Relaxed surfaces of NTi2KO2 (P63/mmc)

Miller indices refer to the conventional cell with roughly a = 3.1 Å, c = 17.2 Å. A slab's termination, or an adsorbate's site, needn't be the most stable one. Unless it was free, the lattice is the bulk crystal's, which may come from another functional.

A (0001) slab (4 K, 4 N, 8 O and 8 Ti atoms), relaxed in r2SCAN:
24
Lattice="3.0317 0 0 0 5.2511 0 0 0 32.5671" pbc="T T F"
K 0 5.238 7.873
O 1.516 0.86 9.755
O 0 3.519 9.782
Ti 0 1.772 10.822
Ti 1.516 4.355 10.864
N 0 0.008 12.03
N 1.516 2.62 12.027
Ti 1.516 0.884 13.194
Ti 0 3.5 13.197
O 0 1.748 14.334
O 1.516 4.378 14.332
K 0 -0.001 16.283
K 1.516 2.625 16.284
O 0 1.752 18.236
O 1.516 4.374 18.233
Ti 1.516 0.874 19.37
Ti 0 3.509 19.373
N 1.516 2.634 20.537
N 0 5.245 20.54
Ti 0 1.729 21.703
Ti 1.516 4.397 21.745
O 1.516 0.894 22.785
O 0 3.486 22.812
K 1.516 2.613 24.694

A (0001) slab (2 K, 2 N, 4 O and 4 Ti atoms), relaxed in r2SCAN with the first 5 atoms held:
12
Lattice="3.0317 0 0 -1.5159 2.6255 0 0 0 30.6166" pbc="T T F"
N 0 0 12.032
Ti 1.516 0.875 13.191
O 0 1.75 14.333
K 0 0 16.284
O 0 1.75 18.234
K 0 0 7.893
O 1.516 0.875 9.696
Ti 0 1.75 10.891
Ti 1.516 0.875 19.364
N 0 0 20.548
Ti 0 1.75 21.802
O 1.516 0.875 22.708
